Relaxed structures from a DFT study of Sr on C's site in SiC (P63mc)

They can include metastable forms and reference structures, such as a clean host or a free molecule. Learned potentials proposed many of the starting structures, and made any amorphous part.

A periodic cell (C47Si48Sr), relaxed in r2SCAN:
96
Lattice="0 0 10.0772 9.2335 5.3309 0 0 10.6619 0" pbc="T T T"
Si 4.631 2.673 0.011
Si 3.093 5.336 0.012
Si 1.552 8.001 0.006
Si 4.629 8.008 0
Si 6.168 10.668 0.005
Si 7.713 13.33 0
Si 0.051 1.805 1.554
C 1.623 2.712 1.885
C 0.015 5.325 1.886
C 3.095 5.347 1.896
C 6.159 5.331 1.887
C 1.552 7.993 1.893
C 4.611 8.013 1.887
C 7.657 8.019 1.88
C 0.003 10.615 1.879
C 3.082 10.674 1.886
C 6.162 10.671 1.891
C 4.641 13.329 1.896
C 7.708 13.311 1.887
Si 4.62 4.441 2.521
Si 1.562 4.453 2.536
Si 0.014 7.098 2.514
Si 3.088 7.112 2.524
Si 6.129 7.116 2.493
Si 1.55 9.768 2.503
Si 4.618 9.787 2.514
Si 7.697 9.782 2.504
Si 6.166 12.441 2.524
Si 3.101 12.451 2.537
Si 7.689 15.074 2.492
Sr 8.721 6.803 4.054
C 4.625 4.444 4.411
C 1.588 4.498 4.421
C 0.017 7.085 4.403
C 3.102 7.115 4.418
C 6.121 7.096 4.418
C 1.592 9.757 4.398
C 4.608 9.796 4.403
C 7.71 9.825 4.399
C 3.151 12.449 4.421
C 6.175 12.451 4.417
C 7.669 15.076 4.418
Si 0.039 5.323 5.041
Si 3.107 5.346 5.049
Si 3.092 10.694 5.042
Si 4.645 13.339 5.048
Si 1.638 2.721 5.109
Si 6.131 5.314 5.063
Si 1.566 7.949 5.051
Si 4.582 8.034 5.066
Si 6.13 10.706 5.05
Si 7.712 13.274 5.065
Si 7.048 8.406 5.344
Si 0.033 9.889 5.346
C 4.636 2.677 6.931
C 0.013 5.34 6.915
C 3.1 5.338 6.931
C 6.151 5.326 6.924
C 1.569 7.981 6.942
C 3.092 10.666 6.916
C 6.158 10.692 6.941
C 0.005 0.014 6.984
C 1.603 2.701 6.995
C 4.602 8 6.952
C 7.71 7.993 6.984
C 7.691 13.31 6.953
Si 1.575 0.914 7.545
Si 0.043 3.571 7.544
Si 3.12 3.575 7.585
Si 1.563 6.207 7.572
Si 4.616 6.229 7.574
Si 7.677 6.208 7.553
Si 0.012 8.837 7.592
Si 3.082 8.895 7.577
Si 6.122 8.917 7.592
Si 7.707 11.545 7.577
Si 4.62 11.573 7.572
Si 6.166 14.207 7.574
C 0.021 3.607 9.406
C 7.658 6.197 9.405
C 1.597 11.538 9.408
C 3.121 3.576 9.462
C 1.559 6.226 9.463
C 4.625 6.233 9.463
C 0.019 8.88 9.46
C 3.089 8.892 9.465
C 6.162 8.9 9.46
C 4.634 11.561 9.463
C 7.709 11.553 9.465
C 6.174 14.213 9.462
Si 0.011 0.043 10.029
Si 1.554 2.673 10.027
Si 7.739 7.982 10.029
Si 0.018 5.339 10.071
Si 6.155 5.329 10.066
Si 3.095 10.67 10.071

A periodic cell (C47Si48Sr, atomic moments summing to 0.9 μB), relaxed in r2SCAN:
96
Lattice="0 0 10.0772 9.2335 5.3309 0 0 10.6619 0" pbc="T T T"
Si 3.1 5.345 0.016
Si 1.552 7.991 0.004
Si 4.618 8.011 0
Si 6.16 10.673 0.005
Si 4.641 13.336 0.016
Si 7.71 13.318 0
Si 0.054 1.806 1.606
C 1.615 2.707 1.866
C 0.018 5.325 1.88
C 3.095 5.346 1.898
C 6.158 5.33 1.883
C 1.55 7.997 1.89
C 4.614 8.013 1.886
C 7.671 8.014 1.855
C 0.005 10.628 1.855
C 3.084 10.677 1.88
C 6.164 10.668 1.89
C 4.641 13.33 1.898
C 7.71 13.314 1.886
Si 4.621 4.443 2.527
Si 1.56 4.463 2.539
Si 0.016 7.097 2.518
Si 3.087 7.117 2.538
Si 6.128 7.108 2.496
Si 1.56 9.773 2.504
Si 4.617 9.79 2.519
Si 7.707 9.789 2.505
Si 3.107 12.444 2.539
Si 6.17 12.439 2.538
Si 7.683 15.077 2.495
Sr 8.713 6.805 4.107
C 4.629 4.447 4.415
C 1.595 4.495 4.42
C 0.02 7.069 4.396
C 3.097 7.125 4.424
C 6.119 7.093 4.403
C 1.593 9.773 4.382
C 4.596 9.807 4.397
C 7.723 9.816 4.383
C 6.183 12.444 4.424
C 3.154 12.458 4.42
C 7.665 15.078 4.403
Si 0.038 5.314 5.036
Si 3.11 5.357 5.046
Si 3.084 10.7 5.036
Si 4.657 13.338 5.046
Si 1.642 2.723 5.11
Si 6.137 5.318 5.058
Si 1.547 7.963 5.058
Si 4.595 8.046 5.07
Si 6.133 10.684 5.058
Si 7.73 13.281 5.071
Si 7.007 8.43 5.356
Si 0.034 9.845 5.356
C 4.637 2.68 6.931
C 0.011 5.331 6.923
C 3.102 5.337 6.931
C 6.16 5.331 6.931
C 3.086 10.668 6.923
C 0.009 0.021 6.991
C 1.608 2.703 7
C 1.577 7.969 6.952
C 4.591 7.994 6.96
C 7.718 7.991 6.992
C 6.153 10.705 6.952
C 7.681 13.303 6.96
Si 1.565 0.917 7.544
Si 0.04 3.558 7.544
Si 3.126 3.579 7.572
Si 1.566 6.204 7.569
Si 4.617 6.232 7.571
Si 7.694 6.216 7.555
Si 0.013 8.832 7.552
Si 3.078 8.888 7.576
Si 6.118 8.918 7.553
Si 7.699 11.545 7.577
Si 4.619 11.577 7.569
Si 6.169 14.206 7.572
C 0.018 3.579 9.431
C 7.682 6.209 9.432
C 0.016 8.852 9.443
C 6.137 8.911 9.444
C 1.572 11.549 9.431
C 3.138 3.586 9.458
C 1.559 6.215 9.462
C 4.63 6.235 9.463
C 3.081 8.896 9.466
C 7.708 11.544 9.466
C 4.626 11.566 9.462
C 6.178 14.216 9.463
Si 1.595 2.695 10.003
Si 7.679 8.015 10.001
Si 0.01 10.635 10.001
Si 0.018 5.337 10.076
Si 6.156 5.329 10.071
Si 3.094 10.671 10.076

A periodic cell (C47Si48Sr, charge +2), relaxed in r2SCAN:
96
Lattice="0 0 10.0772 9.2335 5.3309 0 0 10.6619 0" pbc="T T T"
Si 6.156 5.331 0.008
Si 1.553 7.986 0.004
Si 4.616 8.002 0.006
Si 6.153 10.679 0.004
Si 7.7 13.324 0.006
C 1.661 2.737 1.772
C 3.116 5.356 1.849
C 4.658 13.348 1.849
C 0.043 0.036 1.917
C 0.014 5.336 1.864
C 6.182 5.346 1.901
C 1.561 7.998 1.883
C 4.641 8.011 1.888
C 7.748 8.014 1.917
C 3.09 10.672 1.864
C 6.169 10.68 1.883
C 7.72 13.34 1.888
Si 0.18 1.88 2.368
Si 1.58 4.491 2.455
Si 4.635 4.453 2.491
Si 0.019 7.107 2.497
Si 3.103 7.116 2.496
Si 6.178 7.126 2.512
Si 1.568 9.771 2.506
Si 4.626 9.79 2.496
Si 7.706 9.798 2.507
Si 3.14 12.451 2.454
Si 6.176 12.456 2.496
Si 7.722 15.114 2.512
C 1.572 4.514 4.349
C 3.156 12.434 4.348
C 4.614 4.44 4.386
C 0.004 7.08 4.392
C 3.09 7.087 4.389
C 6.099 7.103 4.425
C 1.609 9.714 4.394
C 4.596 9.791 4.392
C 7.677 9.858 4.396
C 6.144 12.46 4.389
C 7.665 15.058 4.425
Si 1.73 2.776 4.876
Si 4.644 2.682 5.019
Si 0.011 5.324 5.032
Si 3.106 5.346 5.019
Sr 8.611 6.753 4.952
Si 1.579 7.906 5.033
Si 3.079 10.677 5.031
Si 6.098 10.744 5.033
Si 6.104 5.3 5.061
Si 4.54 8.017 5.05
Si 7.676 13.251 5.05
Si 6.915 8.502 5.336
Si 0.053 9.739 5.334
C 1.482 2.634 6.795
C 4.606 2.662 6.894
C 3.07 5.323 6.893
C 6.134 5.319 6.932
C 1.547 7.965 6.931
C 4.574 7.988 6.941
C 3.065 10.657 6.909
C 6.131 10.684 6.932
C 9.223 10.654 6.91
C 7.667 13.295 6.943
C 7.622 8.003 6.984
C 9.203 15.929 6.982
Si 3.07 3.549 7.489
Si 9.213 8.889 7.525
Si 1.533 11.531 7.524
Si 1.54 6.193 7.554
Si 4.595 6.215 7.562
Si 7.641 6.188 7.62
Si 3.06 8.88 7.568
Si 6.081 8.913 7.621
Si 7.681 11.537 7.568
Si 4.594 11.564 7.554
Si 9.221 14.139 7.619
Si 6.142 14.198 7.562
C 1.542 0.9 9.416
C 0.011 3.551 9.417
C 3.096 3.564 9.375
C 1.546 6.215 9.439
C 4.629 6.229 9.447
C 4.616 11.558 9.439
C 6.17 14.221 9.447
C 7.701 6.222 9.481
C 0.012 8.871 9.485
C 3.078 8.889 9.453
C 6.149 8.901 9.485
C 7.698 11.548 9.453
Si 1.577 2.688 9.994
Si 4.626 2.675 10.041
Si 3.091 5.334 10.041
Si 0.006 5.331 10.054
Si 7.707 8.008 10.075
Si 0.017 10.667 10.074
Si 3.081 10.667 10.054

A periodic cell (C47Si48Sr, charge +4), relaxed in r2SCAN:
96
Lattice="0 0 10.0772 9.2335 5.3309 0 0 10.6619 0" pbc="T T T"
Si 0.002 5.34 0.003
Si 3.085 5.346 0.011
Si 6.148 5.326 0.002
Si 1.55 7.983 0.012
Si 4.602 7.995 0.014
Si 3.087 10.658 0.004
Si 6.149 10.677 0.013
Si 4.634 13.326 0.011
Si 7.687 13.315 0.013
Si 0.004 1.777 1.855
C 1.559 2.675 1.88
C 4.622 2.67 1.894
C 0.001 5.327 1.891
C 3.082 5.331 1.894
C 6.16 5.333 1.891
C 1.54 7.993 1.895
C 4.617 7.999 1.897
C 7.682 8.005 1.886
C 0.003 10.643 1.884
C 3.077 10.665 1.892
C 6.155 10.664 1.895
C 7.698 13.326 1.897
Si 4.62 4.445 2.514
Si 7.675 4.431 2.505
Si 1.542 4.466 2.502
Si 0.001 7.104 2.515
Si 3.079 7.107 2.513
Si 6.135 7.097 2.506
Si 1.562 9.758 2.505
Si 4.616 9.775 2.515
Si 7.693 9.799 2.506
Si 3.103 12.43 2.503
Si 6.157 12.44 2.513
C 7.673 4.439 4.406
C 1.538 4.467 4.403
C 4.64 4.455 4.409
C 0.004 7.084 4.41
C 3.08 7.107 4.407
C 6.14 7.09 4.406
C 1.574 9.756 4.401
C 4.598 9.788 4.41
C 7.698 9.809 4.402
C 3.103 12.425 4.403
C 6.157 12.442 4.406
Sr 9.176 7.084 4.621
Si 6.154 5.329 5.069
Si 3.133 5.374 5.055
Si 1.558 7.93 5.056
Si 4.556 8.02 5.061
Si 3.083 10.659 5.068
Si 6.108 10.713 5.057
Si 9.232 10.666 5.068
Si 7.687 13.262 5.06
Si 4.682 13.352 5.055
Si 2.216 3.054 5.312
Si 6.983 8.415 5.324
Si 0.01 9.849 5.32
C -0.001 5.335 6.937
C 3.083 5.347 6.937
C 6.149 5.327 6.937
C 1.552 7.98 6.939
C 4.595 7.993 6.945
C 3.08 10.66 6.937
C 6.147 10.683 6.94
C 4.633 13.324 6.937
C 7.682 13.311 6.944
C 1.531 2.662 6.951
C 9.23 5.336 6.953
C 7.696 7.992 6.953
Si -0.001 3.581 7.561
Si 3.134 3.586 7.593
Si 1.546 6.212 7.582
Si 4.618 6.229 7.582
Si 7.668 6.205 7.562
Si 0 8.819 7.595
Si 3.071 8.882 7.584
Si 6.098 8.918 7.596
Si 1.562 11.537 7.561
Si 7.688 11.546 7.583
Si 4.613 11.559 7.584
Si 6.166 14.211 7.581
C 0.002 3.555 9.445
C 7.693 6.218 9.446
C 1.541 11.551 9.445
C 3.106 3.57 9.464
C 1.542 6.213 9.465
C 4.621 6.225 9.466
C 0.004 8.855 9.466
C 3.073 8.887 9.467
C 6.131 8.902 9.467
C 7.694 11.545 9.467
C 4.612 11.556 9.466
C 6.164 14.215 9.465
Si 1.572 2.685 9.996
Si 7.663 8.014 9.998
Si 0 10.625 9.997

A periodic cell (C47Si48Sr, charge +4, atomic moments summing to 0.9 μB), relaxed in r2SCAN:
96
Lattice="0 0 10.0772 9.2335 5.3309 0 0 10.6619 0" pbc="T T T"
Si 3.085 5.342 0.004
Si 1.548 7.985 0.005
Si 4.606 7.995 0.005
Si 6.152 10.672 0.005
Si 4.632 13.324 0.005
Si 7.69 13.315 0.005
Si 0.003 1.777 1.601
C 1.575 2.684 1.876
C 0.003 5.323 1.892
C 3.088 5.333 1.889
C 6.163 5.333 1.891
C 1.539 7.988 1.889
C 4.613 8 1.889
C 7.664 8.014 1.877
C 0.002 10.624 1.877
C 3.074 10.665 1.892
C 6.15 10.663 1.889
C 4.625 13.331 1.889
C 7.698 13.319 1.889
Si 4.623 4.444 2.505
Si 1.552 4.455 2.488
Si 0.001 7.101 2.506
Si 3.079 7.107 2.497
Si 6.139 7.108 2.488
Si 1.547 9.755 2.489
Si 4.613 9.775 2.506
Si 7.685 9.787 2.489
Si 3.096 12.44 2.488
Si 6.157 12.437 2.497
Si 7.688 15.087 2.488
Sr 9.218 7.095 4.24
C 7.681 4.44 4.403
C 1.538 4.455 4.403
C 4.635 4.451 4.405
C 0.002 7.088 4.405
C 3.08 7.107 4.394
C 6.149 7.093 4.402
C 1.558 9.767 4.401
C 4.602 9.782 4.405
C 7.702 9.79 4.401
C 3.09 12.429 4.402
C 6.157 12.437 4.395
Si 3.133 5.375 5.047
Si 1.555 7.931 5.048
Si 4.557 8.018 5.05
Si 6.109 10.706 5.048
Si 4.684 13.349 5.047
Si 7.685 13.26 5.049
Si 0.002 5.336 5.065
Si 6.153 5.327 5.066
Si 3.085 10.657 5.065
Si 2.153 3.018 5.31
Si 7.072 8.358 5.314
Si 0.004 9.937 5.315
C 0.002 5.337 6.926
C 3.086 5.341 6.927
C 6.15 5.325 6.927
C 1.548 7.983 6.928
C 4.604 7.995 6.93
C 3.086 10.657 6.926
C 6.15 10.674 6.928
C 4.631 13.326 6.927
C 7.689 13.314 6.93
C 0 0.002 6.964
C 1.537 2.662 6.961
C 7.698 7.992 6.964
Si 0.002 3.588 7.56
Si 3.143 3.589 7.609
Si 1.545 6.211 7.577
Si 4.623 6.226 7.576
Si 7.666 6.2 7.562
Si 0.002 8.812 7.609
Si 3.073 8.884 7.577
Si 6.096 8.919 7.608
Si 1.571 11.531 7.56
Si 7.694 11.542 7.577
Si 4.615 11.556 7.577
Si 6.167 14.214 7.576
C 0.003 3.575 9.428
C 7.677 6.207 9.428
C 1.561 11.539 9.428
C 3.105 3.567 9.461
C 1.546 6.215 9.459
C 4.62 6.224 9.459
C 0.004 8.856 9.461
C 3.076 8.883 9.46
C 6.134 8.899 9.461
C 7.694 11.546 9.459
C 4.619 11.555 9.459
C 6.164 14.212 9.459
Si 1.562 2.677 10.007
Si 7.675 8.007 10.007
Si 0.001 10.637 10.008
Si 0.003 5.34 10.072
Si 6.149 5.324 10.072
Si 3.088 10.657 10.073

A periodic cell (C47Si48Sr, charge -1, atomic moments summing to 0.5 μB), relaxed in r2SCAN:
96
Lattice="0 0 10.0772 9.2335 5.3309 0 0 10.6619 0" pbc="T T T"
Si 3.092 5.337 0.014
Si 1.549 8.002 0.003
Si 6.167 10.665 0.003
Si 4.631 13.333 0.014
Si 0.047 1.802 1.563
C 1.624 2.713 1.887
C 0.016 5.322 1.879
C 3.095 5.349 1.898
C 6.159 5.33 1.885
C 1.55 7.995 1.889
C 4.61 8.013 1.885
C 7.655 8.018 1.877
C 0.002 10.613 1.877
C 3.081 10.678 1.879
C 6.162 10.669 1.889
C 4.643 13.329 1.898
C 7.708 13.31 1.885
Si 4.62 4.442 2.524
Si 1.562 4.455 2.539
Si 0.015 7.095 2.514
Si 3.084 7.117 2.534
Si 6.126 7.115 2.497
Si 1.551 9.772 2.506
Si 4.616 9.789 2.514
Si 7.701 9.781 2.507
Si 6.17 12.437 2.534
Si 3.102 12.451 2.539
Si 7.688 15.073 2.496
Sr 8.708 6.803 4.084
C 4.623 4.443 4.413
C 1.594 4.501 4.422
C 0.019 7.074 4.393
C 3.095 7.127 4.424
C 6.112 7.085 4.406
C 1.595 9.775 4.386
C 4.601 9.803 4.393
C 7.726 9.818 4.387
C 6.184 12.441 4.424
C 3.158 12.454 4.421
C 7.656 15.076 4.405
Si 0.038 5.321 5.033
Si 3.108 5.358 5.048
Si 3.091 10.696 5.033
Si 4.657 13.335 5.048
Si 1.645 2.724 5.107
Si 6.131 5.314 5.057
Si 1.544 7.969 5.059
Si 4.598 8.043 5.071
Si 6.137 10.678 5.059
Si 7.73 13.285 5.071
Si 7.012 8.422 5.354
Si 0.03 9.853 5.354
C 4.635 2.677 6.933
C 0.011 5.341 6.914
C 3.099 5.337 6.933
C 6.156 5.328 6.925
C 3.093 10.663 6.913
C 0.011 0.024 6.989
C 1.607 2.703 6.995
C 1.577 7.974 6.953
C 4.596 7.992 6.96
C 7.722 7.992 6.989
C 6.157 10.701 6.953
C 7.682 13.308 6.962
Si 1.575 0.914 7.541
Si 0.042 3.569 7.541
Si 3.121 3.576 7.583
Si 1.564 6.209 7.57
Si 4.616 6.229 7.573
Si 7.69 6.214 7.553
Si 0.013 8.842 7.564
Si 3.083 8.887 7.578
Si 6.127 8.914 7.566
Si 7.701 11.55 7.579
Si 4.622 11.573 7.57
Si 6.166 14.206 7.574
C 0.02 3.607 9.406
C 7.662 6.198 9.409
C 1.597 11.537 9.407
C 3.12 3.576 9.464
C 1.558 6.223 9.463
C 4.626 6.23 9.464
C 0.017 8.877 9.45
C 3.089 8.892 9.467
C 6.159 8.9 9.451
C 4.631 11.561 9.463
C 7.709 11.553 9.467
C 6.172 14.215 9.464
Si 0.013 0.036 10.029
Si 1.548 2.669 10.03
Si 7.734 7.986 10.029
Si 0.017 5.338 10.07
Si 6.158 5.33 10.068
Si 4.631 8.009 10.075
Si 3.095 10.67 10.07
Si 7.715 13.33 10.075

A periodic cell (C47Si48Sr, charge +1, atomic moments summing to 0.5 μB), relaxed in r2SCAN:
96
Lattice="0 0 10.0772 9.2335 5.3309 0 0 10.6619 0" pbc="T T T"
Si 6.156 5.331 0.007
Si 1.55 7.988 0.003
Si 4.617 8.006 0.005
Si 6.154 10.675 0.003
Si 7.703 13.323 0.005
C 1.663 2.737 1.768
C 0.038 0.033 1.907
C 0.017 5.331 1.859
C 6.18 5.345 1.895
C 3.118 5.358 1.852
C 1.56 8 1.882
C 4.64 8.015 1.887
C 7.743 8.012 1.907
C 3.086 10.676 1.859
C 6.17 10.679 1.883
C 4.66 13.348 1.853
C 7.722 13.339 1.887
Si 0.176 1.879 2.354
Si 1.582 4.49 2.456
Si 4.636 4.454 2.496
Si 0.021 7.101 2.498
Si 3.103 7.122 2.506
Si 6.174 7.123 2.516
Si 1.564 9.777 2.508
Si 4.622 9.795 2.499
Si 7.71 9.793 2.508
Si 3.141 12.453 2.456
Si 6.18 12.454 2.506
Si 7.717 15.114 2.515
C 1.577 4.514 4.349
C 3.158 12.437 4.35
C 4.613 4.44 4.39
C 0.007 7.06 4.381
C 3.086 7.101 4.396
C 6.096 7.095 4.414
C 1.597 9.737 4.385
C 4.579 9.804 4.381
C 7.693 9.84 4.385
C 6.155 12.448 4.396
C 7.654 15.061 4.414
Si 1.741 2.782 4.885
Sr 8.621 6.755 4.949
Si 0.009 5.316 5.024
Si 3.107 5.358 5.017
Si 1.555 7.921 5.046
Si 3.07 10.677 5.024
Si 6.099 10.714 5.046
Si 4.654 13.338 5.018
Si 6.108 5.303 5.052
Si 4.555 8.034 5.057
Si 7.698 13.255 5.057
Si 6.893 8.508 5.348
Si 0.042 9.713 5.348
C 1.49 2.638 6.798
C 4.606 2.664 6.894
C 3.071 5.322 6.894
C 6.136 5.319 6.93
C 1.555 7.952 6.949
C 3.064 10.657 6.91
C 6.125 10.699 6.949
C 9.222 10.653 6.909
C 4.564 7.984 6.951
C 7.637 7.997 6.988
C 7.658 13.288 6.952
C 9.205 15.943 6.988
Si 3.074 3.552 7.486
Si 9.213 8.887 7.523
Si 1.53 11.532 7.523
Si 1.543 6.191 7.557
Si 4.595 6.218 7.561
Si 7.649 6.193 7.615
Si 3.057 8.873 7.572
Si 6.081 8.915 7.595
Si 7.674 11.537 7.572
Si 4.594 11.567 7.557
Si 9.222 14.137 7.594
Si 6.144 14.197 7.561
C 1.541 0.902 9.416
C 0.013 3.549 9.417
C 3.1 3.566 9.375
C 1.546 6.213 9.443
C 4.629 6.229 9.448
C 4.615 11.56 9.444
C 6.17 14.221 9.448
C 7.698 6.221 9.477
C 0.009 8.87 9.476
C 3.077 8.893 9.457
C 6.148 8.9 9.476
C 7.702 11.545 9.457
Si 1.579 2.689 9.992
Si 4.628 2.675 10.045
Si 3.092 5.336 10.044
Si 0.008 5.327 10.055
Si 7.703 8.008 10.068
Si 0.014 10.664 10.068
Si 3.079 10.671 10.056

A periodic cell (C47Si48Sr, charge +1, atomic moments summing to 1.5 μB), relaxed in r2SCAN:
96
Lattice="0 0 10.0772 9.2335 5.3309 0 0 10.6619 0" pbc="T T T"
Si 3.094 5.343 0.01
Si 1.55 7.991 0.003
Si 4.616 8.007 0
Si 6.158 10.67 0.003
Si 4.637 13.331 0.01
Si 7.705 13.318 0
Si 0.041 1.798 1.614
C 1.606 2.702 1.872
C 0.015 5.324 1.879
C 3.095 5.344 1.894
C 6.16 5.331 1.883
C 1.548 7.996 1.888
C 4.615 8.01 1.886
C 7.671 8.012 1.866
C 0.004 10.63 1.866
C 3.082 10.675 1.879
C 6.162 10.667 1.888
C 4.638 13.332 1.894
C 7.707 13.315 1.886
Si 4.624 4.444 2.521
Si 1.558 4.464 2.516
Si 0.014 7.098 2.513
Si 3.085 7.116 2.529
Si 6.13 7.107 2.495
Si 1.559 9.77 2.502
Si 4.617 9.787 2.513
Si 7.704 9.789 2.502
Si 3.107 12.442 2.516
Si 6.168 12.437 2.529
Si 7.684 15.079 2.495
Sr 8.813 6.863 4.195
C 4.629 4.447 4.413
C 7.67 4.433 4.398
C 1.58 4.492 4.41
C 0.016 7.072 4.394
C 3.092 7.122 4.418
C 6.136 7.088 4.398
C 1.589 9.774 4.383
C 4.596 9.803 4.394
C 7.723 9.813 4.383
C 3.142 12.446 4.41
C 6.177 12.441 4.418
Si 0.019 5.326 5.043
Si 3.121 5.368 5.046
Si 3.086 10.677 5.043
Si 4.673 13.342 5.047
Si 6.144 5.322 5.058
Si 1.545 7.96 5.057
Si 4.595 8.04 5.065
Si 6.13 10.683 5.057
Si 7.724 13.284 5.066
Si 1.818 2.824 5.162
Si 6.995 8.433 5.355
Si 0.03 9.834 5.355
C 4.63 2.675 6.928
C 0.008 5.334 6.923
C 3.095 5.334 6.928
C 6.157 5.329 6.93
C 1.573 7.97 6.949
C 3.087 10.664 6.923
C 6.151 10.701 6.95
C 0.007 0.019 6.986
C 1.584 2.69 6.985
C 4.591 7.99 6.953
C 7.716 7.99 6.987
C 7.678 13.305 6.954
Si 0.021 3.569 7.55
Si 1.564 11.557 7.55
Si 3.129 3.581 7.58
Si 1.561 6.207 7.571
Si 4.617 6.23 7.571
Si 7.688 6.213 7.558
Si 0.009 8.83 7.56
Si 3.078 8.882 7.577
Si 6.114 8.917 7.56
Si 7.694 11.548 7.577
Si 4.62 11.571 7.571
Si 6.167 14.207 7.572
C 0.014 3.577 9.43
C 7.68 6.208 9.433
C 0.011 8.854 9.446
C 6.137 8.906 9.446
C 1.568 11.547 9.43
C 3.123 3.578 9.456
C 1.555 6.215 9.461
C 4.626 6.23 9.461
C 3.08 8.893 9.465
C 7.705 11.544 9.465
C 4.623 11.563 9.461
C 6.172 14.214 9.461
Si 1.582 2.688 10.006
Si 7.678 8.011 10.005
Si 0.007 10.636 10.005
Si 0.014 5.338 10.072
Si 6.153 5.327 10.07
Si 3.093 10.667 10.072

A periodic cell (C47Si48Sr, charge +3, atomic moments summing to 0.4 μB), relaxed in r2SCAN:
96
Lattice="0 0 10.0772 9.2335 5.3309 0 0 10.6619 0" pbc="T T T"
Si 0.001 5.339 0.004
Si 3.083 5.341 0.013
Si 6.149 5.327 0.004
Si 1.545 7.988 0.014
Si 4.608 7.998 0.014
Si 3.085 10.659 0.004
Si 6.152 10.671 0.014
Si 4.628 13.327 0.013
Si 7.692 13.319 0.014
Si 0.006 1.78 1.681
C 1.584 2.691 1.887
C 4.625 2.671 1.898
C 0.003 5.325 1.897
C 3.087 5.335 1.898
C 6.163 5.334 1.896
C 1.541 7.99 1.899
C 4.613 8.002 1.899
C 7.66 8.019 1.892
C 0.003 10.62 1.892
C 3.073 10.667 1.896
C 6.151 10.666 1.898
C 7.697 13.321 1.899
Si 4.623 4.446 2.517
Si 1.55 4.458 2.505
Si 0.002 7.101 2.517
Si 3.079 7.108 2.514
Si 6.138 7.107 2.505
Si 1.55 9.758 2.507
Si 4.612 9.778 2.517
Si 7.687 9.791 2.507
Si 3.097 12.44 2.504
Si 6.157 12.44 2.514
Si 7.686 15.089 2.505
C 7.674 4.443 4.412
C 1.537 4.468 4.41
C 4.637 4.454 4.412
C 0.003 7.086 4.412
C 3.081 7.107 4.411
C 6.146 7.088 4.411
Sr 9.168 7.071 4.384
C 1.572 9.761 4.408
C 4.599 9.787 4.413
C 7.702 9.808 4.408
C 3.099 12.424 4.409
C 6.156 12.441 4.411
Si 6.152 5.328 5.073
Si 3.13 5.369 5.06
Si 1.556 7.936 5.06
Si 4.565 8.021 5.064
Si 3.083 10.657 5.07
Si 6.112 10.706 5.06
Si 9.232 10.669 5.071
Si 7.69 13.269 5.064
Si 4.675 13.352 5.059
Si 2.177 3.033 5.316
Si 7.017 8.397 5.333
Si 0.009 9.875 5.333
C -0.001 5.337 6.936
C 3.083 5.346 6.94
C 6.148 5.327 6.938
C 1.551 7.98 6.943
C 4.596 7.993 6.947
C 3.082 10.658 6.936
C 6.147 10.681 6.943
C 4.632 13.324 6.94
C 7.682 13.312 6.947
C 1.529 2.66 6.965
C 9.23 5.339 6.968
C 7.699 7.989 6.967
Si 0 3.581 7.568
Si 3.132 3.585 7.601
Si 1.545 6.212 7.587
Si 4.618 6.228 7.586
Si 7.669 6.204 7.571
Si -0.001 8.822 7.604
Si 3.072 8.882 7.587
Si 6.101 8.915 7.603
Si 1.562 11.536 7.568
Si 7.689 11.546 7.587
Si 4.614 11.558 7.587
Si 6.165 14.212 7.586
C 0.002 3.574 9.439
C 7.677 6.209 9.441
C 1.557 11.542 9.439
C 3.101 3.567 9.463
C 1.543 6.215 9.47
C 4.619 6.225 9.469
C 0.004 8.861 9.466
C 3.075 8.885 9.471
C 6.137 8.899 9.466
C 7.693 11.548 9.47
C 4.616 11.555 9.47
C 6.162 14.214 9.469
Si 1.557 2.676 10.024
Si 7.68 8.005 10.026
Si 0.001 10.645 10.026

A periodic cell (C47Si48Sr, charge +6), relaxed in r2SCAN:
96
Lattice="0 0 10.0772 9.2335 5.3309 0 0 10.6619 0" pbc="T T T"
Si 3.08 5.348 0.01
Si 6.138 5.32 0.004
Si 1.545 7.975 0.01
Si 4.588 7.99 0.011
Si 3.082 10.652 0.004
Si 6.14 10.678 0.01
Si 9.227 10.67 0.004
Si 4.632 13.321 0.01
Si 7.675 13.306 0.011
Si 9.221 7.1 1.663
C 1.541 2.667 1.862
C 4.61 2.666 1.891
C 3.075 5.326 1.891
C 6.15 5.328 1.9
C 1.529 7.987 1.892
C 4.607 7.996 1.892
C 7.673 7.999 1.864
C 3.067 10.66 1.901
C 6.142 10.658 1.892
C 9.225 10.653 1.901
C 7.689 13.319 1.892
C 9.225 15.972 1.863
Si 4.609 4.439 2.507
Si 1.537 4.457 2.484
Si 3.069 7.103 2.492
Si 6.126 7.098 2.485
Si 1.544 9.751 2.484
Si 4.607 9.768 2.508
Si 7.677 9.789 2.484
Si 3.089 12.431 2.484
Si 6.146 12.435 2.492
Si 9.224 12.433 2.508
Si 7.671 15.084 2.485
Sr 0.016 1.786 4.276
C 1.531 4.44 4.403
C 4.624 4.447 4.411
C 7.68 4.435 4.403
C 3.068 7.105 4.388
C 6.142 7.099 4.403
C 1.533 9.769 4.402
C 4.592 9.779 4.411
C 7.688 9.77 4.403
C 3.071 12.433 4.403
C 6.148 12.434 4.388
C 9.225 12.414 4.41
Si 3.13 5.382 5.046
Si 1.547 7.916 5.047
Si 4.53 8.017 5.047
Si 6.09 10.711 5.047
Si 7.67 13.242 5.047
Si 4.687 13.347 5.046
Si 6.145 5.324 5.073
Si 3.074 10.656 5.074
Si 9.226 10.66 5.074
Si 2.148 3.018 5.312
Si 7.088 8.333 5.302
Si 9.222 15.299 5.302
C 3.079 5.336 6.925
C 6.144 5.324 6.933
C 1.535 7.982 6.925
C 4.599 7.995 6.925
C 3.076 10.655 6.934
C 6.141 10.666 6.925
C 9.227 10.663 6.934
C 4.621 13.326 6.925
C 7.684 13.312 6.925
C 1.533 2.662 6.958
C 9.227 5.327 6.956
C 7.688 7.992 6.956
Si 3.147 3.594 7.621
Si 1.536 6.207 7.579
Si 4.617 6.223 7.579
Si 7.655 6.196 7.561
Si 3.061 8.883 7.579
Si 6.077 8.924 7.619
Si 9.228 8.919 7.561
Si 1.566 11.528 7.561
Si 7.686 11.536 7.58
Si 4.605 11.554 7.579
Si 9.228 14.127 7.618
Si 6.16 14.214 7.579
C 7.687 6.215 9.443
C 9.228 8.883 9.444
C 1.535 11.546 9.444
C 3.108 3.571 9.467
C 1.538 6.209 9.46
C 4.615 6.223 9.46
C 3.063 8.882 9.46
C 6.115 8.901 9.467
C 7.685 11.539 9.46
C 4.607 11.554 9.46
C 6.159 14.212 9.46
C 9.227 14.172 9.466
Si 1.58 2.689 9.981
Si 7.641 8.019 9.982
Si 9.227 15.934 9.982
